Relaxed structures: In0.25Al0.1875Ga0.5625As/Al0.3125Ga0.6875As0.75Sb0.25 on GaAs(001)

Each layer is strained to the substrate's lattice, and an alloy is one quasirandom cell.

A superlattice of the two layers (Al14As42Ga27In7Sb6), relaxed in r2SCAN:
96
Lattice="7.9917 0 0 0 7.9917 0 0 0 35.2544" pbc="T T T"
Ga 7.968 3.944 0.712
Ga 4.019 4.012 0.673
In 3.995 7.976 0.707
In 7.991 0.074 0.808
As 1.995 4.067 2.079
As 5.999 3.977 2.174
As 5.963 0.017 2.403
As 2.027 7.904 2.352
In 2.001 2.069 3.731
Al 5.996 2.053 3.719
Ga 1.974 5.912 3.695
Al 6.012 5.937 3.678
As 3.998 5.872 5.066
As 7.898 2.002 5.248
As 4.1 2.108 5.201
As 7.985 5.966 5.158
Ga 4.009 4.026 6.638
Ga 7.979 4.005 6.625
In 4.007 7.952 6.625
Ga 7.981 7.963 6.634
As 1.994 4 8.025
As 5.997 4.005 8.041
As 1.908 7.987 8.15
As 6.086 7.978 8.17
Ga 1.98 2.045 9.507
Al 6.011 2.045 9.501
Ga 1.977 5.946 9.507
Ga 6.01 5.94 9.495
As 4.002 2.09 10.898
As 7.985 2.112 10.935
As 4.01 5.91 10.878
As 7.973 5.885 10.912
Ga 4.01 4.015 12.409
In 4.035 7.983 12.425
In 7.953 7.979 12.419
Ga 7.977 4.016 12.45
As 2.005 4.085 13.82
As 5.986 4 13.906
As 1.995 7.885 13.968
As 5.998 0.005 14.114
In 1.979 2.022 15.385
Al 6.003 2.052 15.42
Al 5.995 5.946 15.422
Ga 2.004 5.957 15.398
As 0.017 5.972 16.841
As 3.985 5.971 16.839
As 4.071 2.013 16.884
As 7.906 2.013 16.939
Ga 4.007 0.001 18.259
Ga 0.07 4.019 18.312
Ga 3.934 3.99 18.272
Al 7.984 7.967 18.295
As 2.018 0.015 19.685
As 5.977 0.004 19.715
As 2.022 3.97 19.776
Sb 5.978 4 19.832
Al 2.097 6.028 21.109
Al 2.011 1.949 21.201
Al 5.986 1.852 21.303
Ga 5.889 6.133 21.252
As 0.025 1.886 22.664
As 3.975 1.937 22.685
Sb 0.025 6.041 22.684
As 3.953 6.06 22.697
Ga 3.993 3.997 24.019
Al 7.988 3.855 24.059
Ga 3.977 0.009 24.216
Ga 0.013 0.059 24.301
As 2.014 0.023 25.676
As 5.975 0.026 25.676
Sb 2.006 3.99 25.668
Sb 5.979 3.989 25.668
Ga 2.01 1.9 27.183
Ga 5.977 1.916 27.208
Ga 1.999 6.111 27.167
Ga 5.996 6.098 27.183
As 0.016 1.94 28.601
As 3.977 1.937 28.596
As 0.018 6.07 28.603
As 3.982 6.064 28.599
Ga 0.09 4.004 29.919
Ga 3.918 3.986 29.897
Al 0.008 0.011 30.12
Ga 3.992 0.024 30.095
As 2.02 3.978 31.417
Sb 5.985 3.969 31.418
As 2.016 0.03 31.541
As 5.979 0.043 31.53
Al 2.1 5.96 32.848
Ga 5.893 6.051 32.912
Al 2.008 2.045 32.956
Al 5.994 1.947 33.06
As 0.028 2.07 34.418
As 3.978 2.08 34.427
Sb 0 5.948 34.372
As 3.986 5.917 34.387
